Relaxed structures from a DFT study of F on O's site next to a vacancy of Mg in MgO (Fm-3m)

They can include metastable forms and reference structures, such as a clean host or a free molecule. Learned potentials proposed many of the starting structures, and made any amorphous part.

A periodic cell (FMg79O79, charge +1, net moment 2 μB), relaxed in HSE06:
159
Lattice="4.2019 8.4039 -8.4039 8.4039 8.4039 4.2019 8.4039 -8.4039 4.2019" pbc="T T T"
Mg 4.161 6.301 -6.346
O 6.302 6.309 -6.303
Mg 6.302 8.443 -6.251
O 8.39 2.109 -4.208
Mg 10.5 2.101 -4.205
Mg 4.196 4.201 -4.203
O 6.299 4.226 -4.209
Mg 8.407 4.203 -4.204
O 10.501 4.2 -4.208
Mg 12.599 4.208 -4.204
O 4.23 6.305 -4.221
O 8.372 6.306 -4.225
Mg 10.508 6.301 -4.207
O 6.299 8.377 -4.208
Mg 8.407 8.404 -4.203
O 10.501 8.408 -4.211
O 8.392 10.495 -4.208
Mg 10.499 10.511 -4.206
O 10.487 12.598 -4.201
Mg 12.567 12.658 -4.203
O 12.51 14.711 -4.18
Mg 6.3 6.299 -4.064
O 8.4 0.005 -2.1
Mg 10.49 0.003 -2.101
O 12.637 -0.008 -2.125
O 2.104 2.079 -2.086
Mg 4.196 2.092 -2.096
O 6.297 2.1 -2.099
Mg 8.402 2.103 -2.1
O 10.507 2.095 -2.109
Mg 12.6 2.105 -2.108
O 14.704 2.092 -2.115
O 4.203 4.201 -2.1
Mg 6.301 4.189 -2.078
O 8.397 4.205 -2.108
Mg 10.504 4.197 -2.108
O 12.607 4.198 -2.111
Mg 14.704 4.213 -2.092
O 16.802 4.198 -2.102
O 6.298 6.303 -2.07
Mg 8.41 6.303 -2.085
O 10.499 6.304 -2.121
Mg 12.607 6.301 -2.105
O 14.707 6.301 -2.101
Mg 16.802 6.301 -2.099
O 8.396 8.402 -2.109
Mg 10.504 8.409 -2.11
O 12.609 8.409 -2.114
Mg 14.704 8.385 -2.092
O 16.799 8.409 -2.103
Mg 8.402 10.504 -2.101
O 10.507 10.509 -2.111
Mg 12.599 10.508 -2.107
O 14.704 10.518 -2.128
Mg 10.493 12.604 -2.102
O 12.619 12.616 -2.107
Mg 14.706 12.579 -2.068
Mg 6.344 -2.105 -0.003
O 8.413 -2.101 0.005
Mg 10.501 -2.103 -0.006
Mg 4.266 -0.043 -0.001
O 6.322 0.008 0.006
Mg 8.411 0.008 0.001
O 10.515 0.004 -0.002
Mg 12.6 0.002 0.002
F 2.101 0.117 0.02
O 4.186 2.082 0.003
Mg 6.308 2.102 0.005
O 8.41 2.107 0.003
Mg 10.507 2.11 -0.004
O 12.609 2.096 -0.003
Mg 14.702 2.115 0.009
Mg 2.101 2.196 -0.008
Mg 4.211 4.208 0.005
O 6.302 4.194 0.007
Mg 8.406 4.211 0.003
O 10.506 4.19 -0.024
Mg 12.604 4.213 -0.003
O 14.702 4.197 0.001
Mg 16.798 4.199 0
Mg 6.315 6.301 0.022
O 8.395 6.306 -0.01
Mg 10.508 6.3 -0.032
O 12.614 6.306 -0.018
Mg 14.693 6.301 0.011
O 16.794 6.304 0
Mg 18.866 6.299 -0.005
Mg 8.405 8.396 -0.001
O 10.507 8.417 -0.029
Mg 12.605 8.395 -0.008
O 14.699 8.411 0
Mg 16.797 8.408 0
O 18.887 8.411 0.001
Mg 20.944 8.36 -0.001
Mg 10.506 10.501 -0.005
O 12.611 10.506 -0.003
Mg 14.702 10.498 0.01
O 10.511 12.603 -0.002
O 10.506 6.309 1.977
Mg 10.506 8.346 2.031
Mg 6.314 -4.206 2.102
O 8.413 -4.208 2.104
Mg 10.507 -4.199 2.091
Mg 4.241 -2.103 2.057
O 6.32 -2.098 2.112
Mg 8.412 -2.103 2.102
O 10.513 -2.103 2.092
Mg 12.598 -2.103 2.122
O 4.169 -0.008 2.077
Mg 6.319 0.004 2.102
O 8.416 0.006 2.105
Mg 10.508 -0.012 2.089
O 12.606 0.001 2.104
Mg 14.705 0.013 2.124
Mg 4.205 2.105 2.097
O 6.304 2.099 2.104
Mg 8.411 2.117 2.103
O 10.508 2.122 2.126
Mg 12.601 2.116 2.104
O 14.701 2.099 2.103
Mg 6.304 4.21 2.103
O 8.413 4.208 2.113
O 12.597 4.207 2.111
Mg 14.704 4.212 2.102
O 16.804 4.198 2.102
Mg 10.506 4.267 2.06
O 6.297 6.306 2.103
Mg 12.543 6.301 2.149
O 14.707 6.306 2.103
Mg 16.801 6.303 2.101
O 18.892 6.306 2.111
O 8.429 8.4 2.129
O 12.581 8.401 2.128
Mg 14.707 8.396 2.101
Mg 8.468 6.302 2.151
O 8.42 -6.323 4.202
O 10.507 -4.187 4.199
O 8.405 -2.103 4.199
Mg 10.505 -2.107 4.204
O 12.608 -2.103 4.206
Mg 8.396 -0.014 4.199
O 10.507 -0.028 4.199
Mg 12.616 -0.014 4.207
O 14.706 0.009 4.212
Mg 10.505 1.972 4.193
O 8.432 2.122 4.201
O 12.578 2.121 4.205
Mg 14.712 2.106 4.207
O 16.813 2.093 4.205
O 10.504 4.209 4.216
O 14.722 4.193 4.207
Mg 16.813 4.194 4.202
Mg 12.644 4.252 4.201
O 12.7 6.307 4.223
Mg 14.703 -0.007 6.304
Mg 12.609 2.103 6.3
O 14.707 2.099 6.304
Mg 16.816 2.091 6.306
O 12.591 4.212 6.296

A periodic cell (FMg79O79, net moment 1 μB), relaxed in HSE06:
159
Lattice="4.2019 8.4039 -8.4039 8.4039 8.4039 4.2019 8.4039 -8.4039 4.2019" pbc="T T T"
Mg 4.257 6.302 -6.36
O 6.301 6.308 -6.175
Mg 6.301 8.344 -6.237
O 8.395 2.108 -4.207
Mg 10.5 2.099 -4.206
Mg 4.2 4.21 -4.199
O 6.299 4.19 -4.179
Mg 8.403 4.212 -4.201
O 10.507 4.194 -4.204
Mg 12.597 4.205 -4.203
O 4.189 6.306 -4.184
Mg 6.3 6.301 -4.168
O 8.413 6.306 -4.188
Mg 10.495 6.302 -4.211
O 6.299 8.417 -4.175
Mg 8.403 8.396 -4.198
O 10.507 8.414 -4.207
Mg 12.596 8.393 -4.204
O 8.397 10.497 -4.206
Mg 10.499 10.513 -4.206
O 10.482 12.594 -4.206
Mg 12.563 12.673 -4.203
O 12.477 14.712 -4.203
O 8.403 0.005 -2.101
Mg 10.5 -0.008 -2.101
O 12.627 -0.003 -2.124
O 2.103 2.078 -2.085
Mg 4.197 2.091 -2.095
O 6.298 2.094 -2.094
Mg 8.403 2.102 -2.101
O 10.509 2.094 -2.108
Mg 12.61 2.091 -2.107
O 14.704 2.078 -2.117
O 4.196 4.195 -2.093
Mg 6.301 4.196 -2.094
O 8.403 4.199 -2.101
Mg 10.506 4.196 -2.108
O 12.61 4.195 -2.109
Mg 14.705 4.205 -2.093
O 6.297 6.304 -2.09
Mg 8.403 6.304 -2.101
O 10.51 6.304 -2.112
Mg 12.608 6.301 -2.105
O 14.707 6.301 -2.103
O 8.403 8.409 -2.101
Mg 10.506 8.411 -2.109
O 12.612 8.412 -2.113
Mg 14.704 8.393 -2.092
Mg 8.403 10.506 -2.101
O 10.509 10.511 -2.109
Mg 12.608 10.522 -2.106
O 14.704 10.53 -2.129
Mg 10.503 12.616 -2.101
O 12.611 12.612 -2.107
Mg 14.705 12.673 -2.059
Mg 6.337 -2.103 0.003
O 8.414 -2.1 0.005
Mg 10.513 -2.102 -0.009
Mg 4.267 -0.06 0.001
O 6.329 0.013 0.004
Mg 8.411 0.007 0.002
O 10.51 0.01 0.002
Mg 12.604 -0.006 0.006
F 2.1 0.115 0
O 4.186 2.078 0.002
Mg 6.307 2.099 0.004
O 8.412 2.108 0.005
Mg 10.508 2.109 -0.005
O 12.604 2.1 0
Mg 14.703 2.099 0.005
Mg 2.1 2.182 0
Mg 4.209 4.205 0.001
O 6.3 4.194 0.002
Mg 8.404 4.212 -0.001
O 10.508 4.19 -0.023
Mg 12.607 4.21 -0.003
O 14.704 4.194 -0.002
Mg 16.8 4.196 -0.001
Mg 6.312 6.302 0.009
O 8.393 6.306 -0.014
Mg 10.507 6.301 -0.034
O 12.618 6.306 -0.018
Mg 14.697 6.302 0.009
O 16.796 6.304 -0.005
Mg 18.874 6.301 -0.003
Mg 20.943 8.344 -0.001
Mg 8.403 8.396 -0.004
O 10.508 8.417 -0.027
Mg 12.607 8.397 -0.006
O 14.701 8.414 -0.003
Mg 16.799 8.411 -0.002
O 18.882 8.417 -0.004
Mg 10.508 10.503 -0.005
O 12.607 10.504 0
Mg 14.702 10.513 0.005
O 10.507 12.598 0.002
Mg 4.145 -2.102 2.046
O 10.505 6.308 1.973
Mg 10.505 8.344 2.035
Mg 6.305 -4.194 2.103
O 8.412 -4.209 2.106
Mg 10.506 -4.199 2.093
O 6.32 -2.098 2.114
Mg 8.408 -2.103 2.103
O 10.503 -2.103 2.102
Mg 12.603 -2.103 2.105
O 4.179 -0.003 2.079
Mg 6.309 -0.006 2.103
O 8.415 0.008 2.107
Mg 10.506 -0.011 2.092
O 12.599 0.008 2.112
Mg 14.705 0.007 2.109
Mg 4.195 2.091 2.097
O 6.303 2.1 2.102
Mg 8.408 2.118 2.104
O 10.507 2.126 2.129
Mg 12.602 2.118 2.106
O 14.702 2.108 2.109
O 4.193 4.195 2.096
Mg 6.3 4.21 2.099
O 8.409 4.208 2.107
O 12.6 4.208 2.107
Mg 14.707 4.212 2.101
O 16.807 4.199 2.101
Mg 10.505 4.269 2.059
O 6.284 6.306 2.088
O 14.72 6.306 2.091
Mg 16.807 6.304 2.101
O 18.894 6.306 2.111
O 8.426 8.401 2.123
O 12.584 8.401 2.123
Mg 14.71 8.396 2.101
Mg 8.46 6.302 2.156
Mg 12.55 6.302 2.157
O 8.419 -6.326 4.2
O 10.504 -4.193 4.202
O 8.405 -2.103 4.203
Mg 10.504 -2.107 4.202
O 12.604 -2.103 4.201
O 10.504 -0.023 4.202
Mg 12.615 -0.011 4.204
O 14.704 0.01 4.207
Mg 10.504 1.982 4.202
O 8.431 2.126 4.2
O 12.577 2.126 4.204
Mg 14.711 2.109 4.206
O 16.814 2.094 4.206
O 10.504 4.209 4.202
O 14.729 4.19 4.205
Mg 16.814 4.196 4.203
Mg 12.647 4.269 4.203
O 12.733 6.308 4.203
Mg 12.601 -2.103 6.301
O 12.594 0.008 6.297
Mg 14.7 -0.006 6.301
Mg 12.6 2.118 6.3
O 14.706 2.1 6.302
Mg 16.813 2.091 6.307
O 12.599 4.208 6.297

A periodic cell (FMg79O79, charge -1), relaxed in HSE06:
159
Lattice="4.2019 8.4039 -8.4039 8.4039 8.4039 4.2019 8.4039 -8.4039 4.2019" pbc="T T T"
Mg 4.201 6.365 -6.367
O 6.305 6.323 -6.325
Mg 6.242 8.404 -6.235
Mg 10.575 2.034 -4.203
O 8.384 2.114 -4.202
O 2.103 4.201 -4.201
Mg 4.198 4.21 -4.209
O 6.301 4.206 -4.204
Mg 8.412 4.19 -4.204
O 10.493 4.22 -4.205
Mg 12.594 4.228 -4.203
O 4.206 6.29 -4.185
Mg 6.292 6.299 -4.198
O 8.396 6.306 -4.208
Mg 10.497 6.302 -4.206
O 6.317 8.404 -4.175
Mg 8.398 8.404 -4.2
O 10.498 8.404 -4.208
O 8.396 10.503 -4.208
Mg 10.497 10.507 -4.206
O 10.493 12.589 -4.205
Mg 12.594 12.58 -4.203
Mg 10.576 0 -2.171
Mg 12.605 2.039 -2.165
O 8.386 0 -2.091
O 2.102 2.081 -2.08
Mg 4.192 2.099 -2.096
O 6.294 2.1 -2.096
Mg 8.417 2.091 -2.114
O 10.511 2.101 -2.104
O 14.709 2.082 -2.123
O 4.198 4.195 -2.096
Mg 6.304 4.2 -2.1
O 8.404 4.197 -2.103
Mg 10.514 4.191 -2.112
O 12.609 4.221 -2.089
Mg 14.698 4.21 -2.098
O 6.304 6.298 -2.098
Mg 8.403 6.295 -2.103
O 10.504 6.305 -2.107
Mg 12.603 6.304 -2.098
O 14.702 6.308 -2.099
Mg 16.819 6.316 -2.089
O 8.407 8.404 -2.108
Mg 10.505 8.404 -2.107
O 12.606 8.404 -2.106
Mg 14.709 8.404 -2.102
Mg 8.403 10.514 -2.103
O 10.504 10.504 -2.107
Mg 12.603 10.504 -2.098
O 14.702 10.501 -2.099
Mg 16.819 10.493 -2.089
Mg 10.514 12.618 -2.112
O 12.609 12.588 -2.089
Mg 14.698 12.598 -2.098
O 12.628 0 -1.967
Mg 6.313 -2.11 -0.002
O 8.406 -2.1 -0.006
Mg 10.516 -2.091 -0.012
F 2.223 0 0
Mg 4.285 0 0.001
O 6.312 0 0.002
Mg 8.421 0 -0.016
O 10.496 0 0.013
Mg 12.593 0 0.023
O 4.181 2.085 0.001
Mg 6.313 2.111 -0.002
O 8.406 2.101 -0.006
Mg 10.516 2.092 -0.012
O 12.61 2.115 0.017
Mg 14.696 2.106 0.004
Mg 2.041 2.173 0
Mg 4.204 4.209 0.004
O 6.298 4.198 0.001
Mg 8.407 4.207 0.004
O 10.506 4.204 0.001
Mg 12.602 4.194 -0.007
O 14.705 4.199 -0.002
Mg 16.816 4.214 -0.002
Mg 6.315 6.312 0.012
O 8.409 6.289 -0.016
Mg 10.494 6.298 -0.006
O 12.6 6.307 0.007
Mg 14.705 6.3 0.002
O 16.788 6.291 0
Mg 18.978 6.371 -0.001
Mg 8.393 8.404 -0.023
O 10.522 8.404 -0.028
Mg 12.603 8.404 -0.001
O 14.692 8.404 0.005
Mg 16.797 8.404 -0.001
O 18.777 8.404 -0.001
Mg 10.494 10.51 -0.006
O 12.6 10.502 0.007
Mg 14.705 10.508 0.002
O 8.426 8.404 1.966
Mg 10.444 8.404 2.033
Mg 6.312 -4.212 2.11
O 8.407 -4.182 2.087
Mg 10.495 -4.194 2.097
Mg 4.193 -2.1 2.096
O 6.297 -2.094 2.095
Mg 8.407 -2.098 2.092
O 10.506 -2.097 2.102
Mg 12.607 -2.104 2.105
O 4.18 0 2.085
Mg 6.309 0 2.105
O 8.4 0 2.1
Mg 10.505 0 2.101
O 12.605 0 2.109
Mg 14.706 0 2.107
Mg 4.193 2.101 2.096
O 6.297 2.094 2.095
Mg 8.407 2.099 2.092
O 10.507 2.097 2.102
Mg 12.607 2.104 2.105
O 14.708 2.107 2.104
O 4.198 4.2 2.097
Mg 6.312 4.212 2.11
O 8.407 4.183 2.087
Mg 10.495 4.195 2.097
O 12.602 4.209 2.106
Mg 14.707 4.204 2.102
O 16.807 4.208 2.099
O 6.308 6.303 2.102
O 10.506 6.323 2.122
Mg 12.596 6.306 2.106
O 14.697 6.305 2.106
Mg 16.821 6.314 2.088
O 18.915 6.304 2.098
O 12.584 8.404 2.12
Mg 14.714 8.404 2.096
Mg 8.403 6.365 2.164
O 8.425 -6.165 4.201
O 10.521 -4.171 4.202
O 8.401 -2.089 4.199
Mg 10.511 -2.093 4.204
O 12.612 -2.099 4.205
Mg 8.404 0 4.2
O 10.503 0 4.199
Mg 12.621 0 4.215
O 14.701 0 4.188
O 8.401 2.09 4.199
Mg 10.511 2.093 4.204
O 12.612 2.1 4.205
Mg 14.719 2.093 4.214
O 16.813 2.116 4.186
O 10.521 4.172 4.202
Mg 12.608 4.195 4.206
O 14.702 4.206 4.203
Mg 16.811 4.197 4.206
O 8.425 6.166 4.201
Mg 10.445 6.232 4.202
O 12.585 6.319 4.203
O 12.588 0 6.291
O 14.712 2.102 6.304
O 12.602 4.205 6.299
Mg 14.777 0 6.37
Mg 16.807 2.04 6.365

A periodic cell (FMg79O79, charge +1, net moment 2 μB), relaxed in DD-r2SCAN (33.3% exact exchange):
159
Lattice="4.1658 8.3316 -8.3316 8.3316 8.3316 4.1658 8.3316 -8.3316 4.1658" pbc="T T T"
Mg 4.106 6.248 -6.297
O 6.248 6.257 -6.271
Mg 6.248 8.387 -6.199
O 8.317 2.093 -4.173
Mg 10.41 2.082 -4.17
Mg 4.159 4.166 -4.166
O 6.245 4.196 -4.174
Mg 8.336 4.169 -4.168
O 10.411 4.164 -4.172
Mg 10.418 6.248 -4.17
O 4.198 6.251 -4.189
O 8.295 6.252 -4.193
O 6.245 8.302 -4.175
Mg 8.335 8.331 -4.167
O 10.411 8.335 -4.175
Mg 12.489 8.317 -4.169
O 8.319 10.404 -4.172
Mg 10.409 10.42 -4.17
O 10.393 12.488 -4.165
Mg 12.443 12.554 -4.169
O 12.396 14.584 -4.143
Mg 6.246 6.248 -4.011
O 8.328 0.006 -2.083
Mg 10.398 0.005 -2.085
O 12.53 -0.008 -2.106
O 2.087 2.06 -2.067
Mg 4.16 2.073 -2.077
O 6.243 2.083 -2.082
Mg 8.33 2.085 -2.082
O 10.416 2.078 -2.091
Mg 12.49 2.089 -2.09
O 14.578 2.078 -2.097
O 4.167 4.166 -2.083
Mg 6.247 4.152 -2.059
O 8.324 4.17 -2.091
Mg 10.414 4.162 -2.09
O 12.499 4.162 -2.093
Mg 14.578 4.178 -2.075
Mg 8.34 6.25 -2.065
O 10.409 6.25 -2.102
Mg 12.499 6.247 -2.086
O 14.58 6.247 -2.083
Mg 16.658 6.247 -2.081
O 8.324 8.329 -2.091
Mg 10.414 8.337 -2.091
O 12.5 8.337 -2.096
Mg 14.578 8.312 -2.073
O 16.654 8.338 -2.086
Mg 8.33 10.413 -2.083
O 10.417 10.419 -2.093
Mg 12.49 10.416 -2.09
O 14.578 10.428 -2.114
Mg 10.399 12.494 -2.084
O 12.514 12.508 -2.09
O 16.645 12.508 -2.09
O 6.244 6.25 -2.046
Mg 14.579 12.455 -2.037
Mg 6.286 -2.084 -0.007
O 8.341 -2.082 0.004
Mg 10.41 -2.084 -0.005
Mg 4.228 -0.05 -0.001
O 6.27 0.011 0.005
Mg 8.338 0.008 0
O 10.425 0.004 -0.003
Mg 12.493 0.001 0
F 2.083 0.115 0.025
O 4.149 2.063 0.003
Mg 6.254 2.082 0.005
O 8.339 2.09 0.003
Mg 10.417 2.091 -0.004
O 12.501 2.078 -0.003
Mg 14.576 2.097 0.01
Mg 2.083 2.175 -0.009
Mg 4.174 4.171 0.005
O 6.248 4.158 0.007
Mg 8.332 4.176 0.003
O 10.416 4.155 -0.025
Mg 12.498 4.178 -0.003
O 14.576 4.161 0
Mg 16.654 4.164 0
Mg 6.26 6.248 0.024
Mg 10.418 6.248 -0.029
Mg 14.567 6.248 0.011
O 16.65 6.25 -0.001
Mg 18.707 6.248 -0.009
O 8.325 6.251 -0.008
O 12.505 6.252 -0.017
Mg 8.333 8.324 0.001
O 10.417 8.344 -0.027
Mg 12.496 8.322 -0.006
O 14.572 8.34 0
Mg 16.653 8.335 -0.001
O 18.722 8.342 0.001
Mg 20.765 8.282 -0.002
Mg 10.416 10.41 -0.004
O 12.503 10.417 -0.004
Mg 14.576 10.406 0.011
O 10.422 12.494 -0.002
Mg 4.225 -2.084 2.034
Mg 10.416 4.229 2.028
O 10.416 6.252 1.966
Mg 10.416 8.272 2.019
Mg 6.264 -4.17 2.084
O 8.342 -4.173 2.086
Mg 10.416 -4.164 2.073
O 6.271 -2.08 2.095
Mg 8.34 -2.085 2.083
O 10.423 -2.085 2.073
Mg 12.488 -2.084 2.104
O 4.132 -0.008 2.06
Mg 6.267 0.006 2.082
O 8.345 0.007 2.087
Mg 10.417 -0.011 2.069
O 12.498 0.001 2.086
Mg 14.579 0.015 2.107
Mg 4.171 2.088 2.078
O 6.25 2.082 2.086
Mg 8.339 2.099 2.085
O 10.418 2.105 2.108
Mg 12.493 2.098 2.086
O 14.574 2.082 2.085
Mg 6.248 4.175 2.083
O 8.341 4.171 2.095
O 12.489 4.17 2.093
Mg 14.58 4.176 2.082
O 16.66 4.161 2.083
Mg 8.394 6.247 2.14
Mg 12.438 6.247 2.137
Mg 16.656 6.25 2.082
O 6.24 6.251 2.082
O 14.584 6.252 2.081
O 18.726 6.251 2.094
O 8.357 8.328 2.111
O 12.474 8.329 2.109
Mg 14.58 8.324 2.083
O 8.348 -6.269 4.166
Mg 8.326 -4.16 4.164
O 10.417 -4.152 4.163
O 8.333 -2.085 4.163
Mg 10.415 -2.089 4.168
O 12.498 -2.085 4.169
O 10.417 -0.031 4.162
Mg 12.509 -0.014 4.171
O 14.579 0.01 4.176
Mg 10.415 1.942 4.154
O 8.363 2.107 4.165
O 12.467 2.107 4.168
Mg 14.586 2.088 4.17
O 16.669 2.075 4.169
O 10.414 4.19 4.178
Mg 12.551 4.222 4.163
O 14.6 4.156 4.171
Mg 16.669 4.159 4.166
O 12.598 6.252 4.188
O 12.491 -4.17 6.246
Mg 12.502 2.085 6.244
O 14.58 2.082 6.249
Mg 14.577 -0.007 6.25
Mg 16.671 2.072 6.252

A periodic cell (FMg79O79, net moment 1 μB), relaxed in DD-r2SCAN (33.3% exact exchange):
159
Lattice="4.1658 8.3316 -8.3316 8.3316 8.3316 4.1658 8.3316 -8.3316 4.1658" pbc="T T T"
Mg 4.22 6.246 -6.304
Mg 6.247 8.27 -6.187
O 6.247 6.251 -6.123
O 8.322 2.088 -4.17
Mg 10.41 2.079 -4.169
Mg 4.162 4.173 -4.162
Mg 8.332 4.174 -4.163
O 10.416 4.157 -4.168
Mg 12.489 4.167 -4.167
Mg 10.405 6.246 -4.174
O 12.498 6.245 -4.164
O 8.34 6.25 -4.152
Mg 8.33 8.322 -4.162
O 10.416 8.34 -4.171
Mg 12.486 8.319 -4.167
O 8.324 10.406 -4.17
Mg 10.409 10.419 -4.169
O 10.39 12.485 -4.169
Mg 12.443 12.563 -4.166
O 12.372 14.583 -4.166
O 6.245 4.153 -4.141
O 4.153 6.25 -4.148
Mg 6.246 6.247 -4.132
O 6.244 8.343 -4.139
O 8.331 0.003 -2.082
Mg 10.411 -0.009 -2.083
O 12.518 -0.004 -2.104
O 2.084 2.058 -2.066
Mg 4.161 2.071 -2.077
O 6.244 2.074 -2.076
Mg 8.331 2.082 -2.082
O 10.418 2.074 -2.089
Mg 12.501 2.071 -2.088
O 14.577 2.058 -2.098
O 4.16 4.157 -2.074
Mg 6.247 4.159 -2.075
O 8.331 4.161 -2.082
Mg 10.415 4.159 -2.09
O 12.502 4.157 -2.091
Mg 14.578 4.167 -2.075
O 6.243 6.248 -2.071
Mg 8.331 6.248 -2.082
O 10.419 6.248 -2.094
Mg 12.499 6.246 -2.087
O 14.58 6.245 -2.084
O 8.331 8.335 -2.082
Mg 10.415 8.337 -2.09
O 12.503 8.339 -2.094
Mg 14.578 8.319 -2.072
Mg 8.331 10.414 -2.082
O 10.418 10.42 -2.091
Mg 12.5 10.43 -2.088
O 14.577 10.44 -2.112
Mg 10.412 12.506 -2.082
O 12.503 12.501 -2.089
Mg 14.579 12.563 -2.029
Mg 6.281 -2.084 0.003
O 8.342 -2.083 0.006
Mg 10.423 -2.085 -0.009
Mg 4.226 -0.062 0.001
O 6.274 0.011 0.004
Mg 8.339 0.005 0.002
O 10.419 0.008 0.003
Mg 12.496 -0.008 0.006
F 2.082 0.113 0
O 4.149 2.058 0.002
Mg 6.252 2.079 0.004
O 8.339 2.088 0.005
Mg 10.417 2.088 -0.004
O 12.495 2.08 0.001
Mg 14.576 2.079 0.005
Mg 2.082 2.159 0
Mg 4.172 4.167 0.002
O 6.245 4.157 0.003
Mg 8.33 4.174 -0.002
O 10.417 4.153 -0.024
Mg 12.499 4.173 -0.003
O 14.577 4.157 -0.002
Mg 16.655 4.159 -0.001
Mg 6.257 6.246 0.009
Mg 10.416 6.247 -0.033
O 12.508 6.25 -0.017
Mg 14.571 6.246 0.01
O 16.651 6.248 -0.005
Mg 18.712 6.247 -0.002
O 8.321 6.25 -0.013
Mg 8.331 8.322 -0.002
O 10.417 8.343 -0.025
Mg 12.498 8.324 -0.005
O 14.574 8.34 -0.002
Mg 16.655 8.337 -0.001
O 18.719 8.343 -0.003
Mg 20.767 8.27 -0.001
Mg 10.417 10.411 -0.004
O 12.498 10.412 0
Mg 14.576 10.419 0.005
O 10.416 12.488 0.003
Mg 4.109 -2.085 2.028
Mg 10.415 4.231 2.03
O 10.415 6.251 1.958
Mg 10.415 8.27 2.022
Mg 6.252 -4.159 2.086
O 8.339 -4.174 2.089
Mg 10.415 -4.165 2.076
O 6.265 -2.082 2.095
Mg 8.335 -2.086 2.085
O 10.413 -2.086 2.084
Mg 12.495 -2.086 2.088
O 4.143 -0.004 2.062
Mg 6.253 -0.008 2.084
O 8.342 0.007 2.089
Mg 10.416 -0.012 2.073
O 12.49 0.007 2.095
Mg 14.578 0.005 2.091
Mg 4.159 2.071 2.079
O 6.248 2.08 2.085
Mg 8.336 2.098 2.086
O 10.416 2.108 2.113
Mg 12.494 2.098 2.089
O 14.575 2.088 2.092
O 4.157 4.157 2.078
Mg 6.244 4.173 2.081
O 8.337 4.169 2.089
O 12.491 4.169 2.09
Mg 14.582 4.174 2.083
O 16.662 4.161 2.083
O 6.231 6.25 2.071
Mg 8.387 6.246 2.138
Mg 12.442 6.246 2.139
Mg 16.662 6.248 2.083
O 14.593 6.25 2.074
O 18.732 6.25 2.093
O 8.353 8.328 2.105
O 12.475 8.328 2.105
Mg 14.582 8.322 2.084
O 8.347 -6.274 4.164
O 10.414 -4.158 4.166
Mg 10.414 -2.091 4.166
O 12.495 -2.086 4.165
O 10.414 -0.027 4.166
Mg 12.507 -0.012 4.168
O 14.577 0.008 4.172
Mg 10.414 1.953 4.166
O 8.361 2.108 4.164
O 12.467 2.108 4.168
Mg 14.584 2.088 4.17
O 16.669 2.074 4.17
O 10.414 4.188 4.166
Mg 12.55 4.231 4.167
O 14.604 4.153 4.17
Mg 16.67 4.159 4.168
O 12.622 6.251 4.167
Mg 12.492 -2.086 6.247
O 12.485 0.007 6.243
Mg 14.574 -0.008 6.248
Mg 12.491 2.098 6.246
O 14.579 2.08 6.248
O 12.49 4.169 6.243
Mg 16.668 2.071 6.253
